Relaxed structures: F-43m GaSb(100) on Pnnm RuP2(101)

2 cells of GaSb(100) on 1 of RuP2(101), with [001] along [10-1]; the film is strained by −3.6% and −4.0% in the plane and +3.7% along its normal. The learned potential PET-MAD placed the film on the substrate, for up to three pairs of terminations. DFT then relaxed up to 6 Å on each side of the interface, with the rest of the substrate held and the rest of the film rigid, and the same atoms of each slab alone.

The interface (16 Ga, 36 P, 18 Ru and 16 Sb atoms), relaxed in r2SCAN+rVV10:
86
Lattice="5.8654 0 0 0 5.8914 0 0 0 60.48" pbc="T T F"
P 4.821 3.719 7.541
P 1.887 5.123 7.536
Ru 2.664 3.01 7.946
Ru 5.599 5.83 7.944
P 3.401 0.756 8.051
P 0.467 2.193 8.053
P 3.39 3.682 9.945
P 0.46 5.158 9.945
Ru 4.109 0.007 10.37
Ru 1.174 2.941 10.371
P 1.914 0.751 10.744
P 4.843 2.196 10.745
P 1.951 3.69 12.442
P 4.884 5.147 12.442
Ru 2.672 0 12.849
Ru 5.605 2.946 12.849
P 0.46 0.744 13.257
P 3.392 2.201 13.257
P 0.528 3.69 14.956
P 3.461 5.147 14.956
Ru 1.249 0 15.364
Ru 4.182 2.946 15.364
P 4.902 0.744 15.771
P 1.97 2.201 15.771
P 4.971 3.69 17.47
P 2.038 5.147 17.47
Ru 5.692 0 17.878
Ru 2.759 2.946 17.878
P 3.479 0.744 18.286
P 0.547 2.201 18.286
P 3.548 3.69 19.984
P 0.615 5.147 19.984
Ru 4.269 0 20.392
Ru 1.336 2.946 20.392
P 2.057 0.744 20.8
P 4.989 2.201 20.8
P 2.125 3.69 22.498
P 5.058 5.147 22.498
Ru 2.846 0 22.906
Ru 5.779 2.946 22.906
P 0.634 0.744 23.314
P 3.566 2.201 23.314
P 0.684 3.697 25.02
P 3.632 5.138 25.001
Ru 4.351 2.956 25.404
Ru 1.42 5.89 25.437
P 5.08 0.749 25.807
P 2.134 2.21 25.807
P 5.083 3.694 27.588
P 2.151 5.091 27.593
Ru 5.838 0.001 27.932
Ru 2.919 2.888 27.869
P 3.661 0.742 28.125
P 0.702 2.241 28.303
Ga 5.386 1.486 30.18
Sb 0.824 5.095 30.495
Sb 3.221 2.923 30.556
Ga 1.69 1.335 31.983
Ga 4.72 4.41 32.117
Sb 0.264 2.82 33.661
Sb 3.181 5.836 33.657
Ga 4.694 1.346 35.234
Ga 1.761 4.292 35.234
Sb 3.227 2.819 36.819
Sb 0.295 5.764 36.819
Ga 1.761 1.346 38.403
Ga 4.694 4.292 38.403
Sb 0.295 2.819 39.988
Sb 3.227 5.764 39.988
Ga 4.694 1.346 41.572
Ga 1.761 4.292 41.572
Sb 3.227 2.819 43.157
Sb 0.295 5.764 43.157
Ga 1.761 1.346 44.741
Ga 4.694 4.292 44.741
Sb 0.295 2.819 46.325
Sb 3.227 5.764 46.325
Ga 4.694 1.346 47.91
Ga 1.761 4.292 47.91
Sb 3.217 2.831 49.484
Sb 0.309 5.756 49.486
Ga 1.766 1.348 51.111
Ga 4.693 4.292 51.111
Sb 3.507 0.151 52.765
Sb 0.028 2.551 52.759
Ga 1.771 4.292 52.919

The strained slab of F-43m GaSb(100) alone (16 Ga and 16 Sb atoms), relaxed in r2SCAN+rVV10:
32
Lattice="5.8654 0 0 0 5.8914 0 0 0 35.84" pbc="T T F"
Ga 4.766 1.292 6.635
Sb 3.02 3.045 6.723
Sb 0.649 5.431 6.723
Ga 1.834 1.292 8.399
Ga 4.767 4.238 8.398
Sb 0.361 2.758 10.003
Sb 3.31 5.719 10.002
Ga 4.769 1.292 11.576
Ga 1.837 4.238 11.576
Sb 3.303 2.765 13.161
Sb 0.37 5.711 13.161
Ga 1.837 1.292 14.745
Ga 4.769 4.238 14.745
Sb 0.37 2.765 16.33
Sb 3.303 5.711 16.33
Ga 4.769 1.292 17.914
Ga 1.837 4.238 17.914
Sb 3.303 2.765 19.499
Sb 0.37 5.711 19.499
Ga 1.837 1.292 21.083
Ga 4.769 4.238 21.083
Sb 0.37 2.765 22.668
Sb 3.303 5.711 22.668
Ga 4.769 1.292 24.252
Ga 1.837 4.238 24.252
Sb 3.292 2.777 25.826
Sb 0.385 5.702 25.829
Ga 1.841 1.294 27.453
Ga 4.769 4.239 27.454
Sb 3.583 0.097 29.107
Sb 0.104 2.497 29.101
Ga 1.847 4.238 29.261

The interface (16 Ga, 36 P, 18 Ru and 16 Sb atoms), relaxed in r2SCAN+rVV10:
86
Lattice="5.8654 0 0 0 5.8914 0 0 0 60.48" pbc="T T F"
P 4.821 3.719 6.741
P 1.887 5.123 6.736
Ru 2.664 3.01 7.146
Ru 5.599 5.83 7.144
P 3.401 0.756 7.251
P 0.467 2.193 7.253
P 3.39 3.682 9.145
P 0.46 5.158 9.145
Ru 4.109 0.007 9.57
Ru 1.174 2.941 9.571
P 1.914 0.751 9.944
P 4.843 2.196 9.945
P 1.951 3.69 11.642
P 4.884 5.147 11.642
Ru 2.672 0 12.05
Ru 5.605 2.946 12.05
P 0.46 0.744 12.457
P 3.392 2.201 12.457
P 0.528 3.69 14.156
P 3.461 5.147 14.156
Ru 1.249 0 14.564
Ru 4.182 2.946 14.564
P 4.902 0.744 14.972
P 1.97 2.201 14.972
P 4.971 3.69 16.67
P 2.038 5.147 16.67
Ru 5.692 0 17.078
Ru 2.759 2.946 17.078
P 3.479 0.744 17.486
P 0.547 2.201 17.486
P 3.548 3.69 19.184
P 0.615 5.147 19.184
Ru 4.269 0 19.592
Ru 1.336 2.946 19.592
P 2.057 0.744 20
P 4.989 2.201 20
P 2.125 3.69 21.699
P 5.058 5.147 21.699
Ru 2.846 0 22.106
Ru 5.779 2.946 22.106
P 0.634 0.744 22.514
P 3.566 2.201 22.514
P 0.711 3.705 24.197
P 3.613 5.148 24.211
Ru 1.415 0.011 24.643
Ru 4.334 2.952 24.582
P 5.074 0.741 25.029
P 2.148 2.216 25.065
P 5.197 3.696 26.572
P 2.177 5.141 26.859
Ru 2.978 2.942 27.124
Ru 5.845 0.007 27.167
P 3.674 0.769 27.469
P 0.717 2.295 27.564
Sb 4.961 3.955 29.115
Ga 1.038 0.159 29.578
Ga 2.872 1.914 29.617
Sb 1.962 4.003 31.142
Sb 4.93 1.091 31.194
Ga 0.458 2.618 32.778
Ga 3.426 5.5 32.751
Sb 1.936 1.111 34.35
Sb 4.869 4.056 34.35
Ga 3.403 2.583 35.935
Ga 0.47 5.529 35.935
Sb 4.869 1.111 37.519
Sb 1.936 4.056 37.519
Ga 0.47 2.583 39.104
Ga 3.403 5.529 39.104
Sb 1.936 1.111 40.688
Sb 4.869 4.056 40.688
Ga 3.403 2.583 42.273
Ga 0.47 5.529 42.273
Sb 4.869 1.111 43.857
Sb 1.936 4.056 43.857
Ga 0.47 2.583 45.442
Ga 3.403 5.529 45.442
Sb 1.936 1.111 47.026
Sb 4.869 4.056 47.026
Ga 3.415 2.604 48.62
Ga 0.455 5.511 48.619
Sb 4.878 1.118 50.226
Sb 1.943 4.066 50.236
Ga 3.045 0.021 51.742
Ga 0.849 2.218 51.741
Sb 1.921 1.099 53.753

The strained slab of F-43m GaSb(100) alone (16 Ga and 16 Sb atoms), relaxed in r2SCAN+rVV10:
32
Lattice="5.8654 0 0 0 5.8914 0 0 0 40.32" pbc="T T F"
Sb 4.758 4.18 7.111
Ga 3.693 3.044 9.12
Ga 0.02 5.242 9.125
Sb 4.796 1.204 10.635
Sb 1.857 4.142 10.643
Ga 0.403 2.661 12.24
Ga 3.319 5.63 12.233
Sb 1.861 1.2 13.819
Sb 4.794 4.146 13.819
Ga 3.328 2.673 15.403
Ga 0.395 5.619 15.403
Sb 4.794 1.2 16.988
Sb 1.861 4.146 16.988
Ga 0.395 2.673 18.572
Ga 3.328 5.619 18.572
Sb 1.861 1.2 20.157
Sb 4.794 4.146 20.157
Ga 3.328 2.673 21.741
Ga 0.395 5.619 21.741
Sb 4.794 1.2 23.326
Sb 1.861 4.146 23.326
Ga 0.395 2.673 24.91
Ga 3.328 5.619 24.91
Sb 1.861 1.2 26.495
Sb 4.794 4.146 26.495
Ga 3.34 2.693 28.089
Ga 0.38 5.6 28.087
Sb 4.803 1.208 29.694
Sb 1.868 4.155 29.705
Ga 2.969 0.11 31.21
Ga 0.773 2.308 31.209
Sb 1.846 1.188 33.221
